Relaxed surfaces of Zr3Cu4Si2 (P-62m)

Miller indices refer to the conventional cell with roughly a = 6.4 Å, c = 4.0 Å. A slab's termination, or an adsorbate's site, needn't be the most stable one. Unless it was free, the lattice is the bulk crystal's, which may come from another functional.

A (11-21) slab (12 Cu, 6 Si and 9 Zr atoms), relaxed in r2SCAN with the first 9 atoms held:
27
Lattice="7.4832 0 0 -0.5557 7.4625 0 0 0 21.218" pbc="T T F"
Si 5.866 0.944 9.979
Si 0.506 5.919 9.979
Zr 6.446 3.638 10.202
Zr 3.149 6.698 10.202
Cu 3.845 2.158 10.59
Cu 1.867 3.995 10.59
Zr 1.025 1.104 10.773
Cu 4.248 4.576 11.219
Cu 5.969 6.43 11.239
Si 5.986 3.648 7.412
Si 3.194 6.241 7.412
Zr 4.387 1.432 7.801
Zr 1.102 4.481 7.801
Cu 7.29 1.769 8.232
Cu 1.223 7.402 8.232
Zr 5.839 6.289 8.272
Cu 2.152 2.319 8.743
Cu 3.904 4.205 8.665
Si 3.21 0.693 12.616
Si 0.453 3.253 12.616
Zr 5.796 1.5 12.653
Zr 1.065 5.891 12.653
Cu 5.913 4.448 12.93
Cu 3.997 6.227 12.93
Zr 3.107 3.347 13.128
Cu 1.012 1.09 13.47
Cu 6.272 6.756 13.733

A (11-21) slab (12 Cu, 6 Si and 9 Zr atoms), relaxed in r2SCAN with the first 15 atoms held:
27
Lattice="7.4832 0 0 -0.5557 7.4625 0 0 0 21.218" pbc="T T F"
Si 5.986 3.648 6.162
Si 3.194 6.241 6.162
Zr 4.387 1.432 6.551
Zr 1.102 4.481 6.551
Cu 7.29 1.769 6.982
Zr 5.839 6.289 7.022
Cu 1.223 7.402 6.982
Cu 3.904 4.205 7.415
Cu 2.152 2.319 7.493
Si 5.866 0.944 8.729
Si 0.506 5.919 8.729
Zr 6.446 3.638 8.952
Zr 3.149 6.698 8.952
Cu 3.845 2.158 9.34
Cu 1.867 3.995 9.34
Zr 1.048 1.129 9.546
Cu 4.202 4.526 9.875
Cu 5.938 6.396 9.876
Si 3.215 0.686 11.375
Zr 5.795 1.495 11.391
Si 0.445 3.258 11.375
Zr 1.061 5.89 11.391
Cu 5.88 4.441 11.625
Cu 3.992 6.194 11.625
Zr 3.111 3.351 11.861
Cu 1.006 1.084 12.221
Cu 6.256 6.74 12.407

A (11-21) slab (12 Cu, 6 Si and 9 Zr atoms), relaxed in r2SCAN with the first 14 atoms held:
27
Lattice="7.4832 0 0 -0.5557 7.4625 0 0 0 21.218" pbc="T T F"
Cu 6.272 6.756 6.235
Cu 1.012 1.09 6.498
Zr 3.107 3.347 6.84
Cu 5.913 4.448 7.038
Cu 3.997 6.227 7.038
Zr 5.796 1.5 7.315
Zr 1.065 5.891 7.315
Si 3.21 0.693 7.352
Si 0.453 3.253 7.352
Cu 4.248 4.576 8.749
Cu 5.969 6.43 8.729
Zr 1.025 1.104 9.195
Cu 3.845 2.158 9.378
Cu 1.867 3.995 9.378
Zr 6.472 3.671 9.714
Zr 3.18 6.727 9.714
Si 5.87 0.947 9.971
Si 0.508 5.924 9.971
Cu 2.156 2.322 11.221
Cu 3.905 4.206 11.286
Cu 7.29 1.776 11.715
Zr 5.843 6.294 11.678
Cu 1.23 7.402 11.715
Zr 4.388 1.432 12.152
Zr 1.102 4.482 12.152
Si 5.989 3.651 12.52
Si 3.197 6.244 12.52

A (11-21) slab with Cl added as an adsorbate (1 Cl, 12 Cu, 6 Si and 9 Zr atoms), relaxed in r2SCAN with the first 15 atoms held:
28
Lattice="7.4832 0 0 -0.5557 7.4625 0 0 0 21.218" pbc="T T F"
Si 5.986 3.648 6.162
Si 3.194 6.241 6.162
Zr 4.387 1.432 6.551
Zr 1.102 4.481 6.551
Cu 7.29 1.769 6.982
Zr 5.839 6.289 7.022
Cu 1.223 7.402 6.982
Cu 3.904 4.205 7.415
Cu 2.152 2.319 7.493
Si 5.866 0.944 8.729
Si 0.506 5.919 8.729
Zr 6.446 3.638 8.952
Zr 3.149 6.698 8.952
Cu 3.845 2.158 9.34
Cu 1.867 3.995 9.34
Zr 1.048 1.115 9.52
Cu 4.192 4.525 9.923
Cu 5.945 6.396 9.871
Si 3.223 0.724 11.334
Si 0.459 3.245 11.296
Zr 5.798 1.531 11.375
Zr 1.131 5.883 11.463
Cu 5.946 4.478 11.598
Cu 4.056 6.282 11.617
Zr 3.085 3.357 11.921
Cu 1.045 1.125 12.211
Cu 6.331 6.798 12.349
Cl 2.633 5.204 13.596

A (11-21) slab with Cl added as an adsorbate (1 Cl, 12 Cu, 6 Si and 9 Zr atoms), relaxed in r2SCAN with the first 15 atoms held:
28
Lattice="7.4832 0 0 -0.5557 7.4625 0 0 0 21.218" pbc="T T F"
Si 5.986 3.648 6.162
Si 3.194 6.241 6.162
Zr 4.387 1.432 6.551
Zr 1.102 4.481 6.551
Cu 7.29 1.769 6.982
Zr 5.839 6.289 7.022
Cu 1.223 7.402 6.982
Cu 3.904 4.205 7.415
Cu 2.152 2.319 7.493
Si 5.866 0.944 8.729
Si 0.506 5.919 8.729
Zr 6.446 3.638 8.952
Zr 3.149 6.698 8.952
Cu 3.845 2.158 9.34
Cu 1.867 3.995 9.34
Zr 1.049 1.129 9.536
Cu 4.188 4.511 9.931
Cu 5.946 6.406 9.87
Si 0.468 3.257 11.349
Si 3.213 0.709 11.35
Zr 5.801 1.522 11.38
Zr 1.086 5.898 11.38
Cu 5.939 4.473 11.59
Cu 4.02 6.255 11.59
Zr 3.118 3.36 12.03
Cu 1.022 1.102 12.23
Cu 6.291 6.777 12.373
Cl 3.546 3.854 14.305

A (11-21) slab with OH added as an adsorbate (12 Cu, 1 H, 1 O, 6 Si and 9 Zr atoms), relaxed in r2SCAN with the first 15 atoms held:
29
Lattice="7.4832 0 0 -0.5557 7.4625 0 0 0 21.218" pbc="T T F"
Si 5.986 3.648 6.162
Si 3.194 6.241 6.162
Zr 4.387 1.432 6.551
Zr 1.102 4.481 6.551
Cu 7.29 1.769 6.982
Zr 5.839 6.289 7.022
Cu 1.223 7.402 6.982
Cu 3.904 4.205 7.415
Cu 2.152 2.319 7.493
Si 5.866 0.944 8.729
Si 0.506 5.919 8.729
Zr 6.446 3.638 8.952
Zr 3.149 6.698 8.952
Cu 3.845 2.158 9.34
Cu 1.867 3.995 9.34
Zr 1.029 1.124 9.517
Cu 4.196 4.514 9.917
Cu 5.935 6.421 9.853
Si 3.195 0.681 11.271
Si 0.483 3.267 11.363
Zr 1.099 5.891 11.395
Zr 5.758 1.591 11.533
Cu 6.008 4.576 11.54
Cu 4.026 6.241 11.611
Zr 3.155 3.301 11.939
Cu 1.042 1.123 12.209
Cu 6.302 6.824 12.357
O 4.82 2.742 13.172
H 5.357 3.342 13.704

A (11-21) slab with OH added as an adsorbate (12 Cu, 1 H, 1 O, 6 Si and 9 Zr atoms), relaxed in r2SCAN with the first 15 atoms held:
29
Lattice="7.4832 0 0 -0.5557 7.4625 0 0 0 21.218" pbc="T T F"
Si 5.986 3.648 6.162
Si 3.194 6.241 6.162
Zr 4.387 1.432 6.551
Zr 1.102 4.481 6.551
Cu 7.29 1.769 6.982
Zr 5.839 6.289 7.022
Cu 1.223 7.402 6.982
Cu 3.904 4.205 7.415
Cu 2.152 2.319 7.493
Si 5.866 0.944 8.729
Si 0.506 5.919 8.729
Zr 6.446 3.638 8.952
Zr 3.149 6.698 8.952
Cu 3.845 2.158 9.34
Cu 1.867 3.995 9.34
Zr 1.046 1.127 9.531
Cu 4.182 4.505 9.941
Cu 5.944 6.403 9.865
Si 3.21 0.707 11.352
Zr 5.799 1.515 11.383
Si 0.467 3.253 11.352
Zr 1.08 5.895 11.383
Cu 5.936 4.468 11.591
Cu 4.015 6.251 11.591
Zr 3.126 3.367 12.092
Cu 1.016 1.094 12.224
Cu 6.284 6.769 12.37
O 3.425 3.69 13.965
H 3.746 4.038 14.795
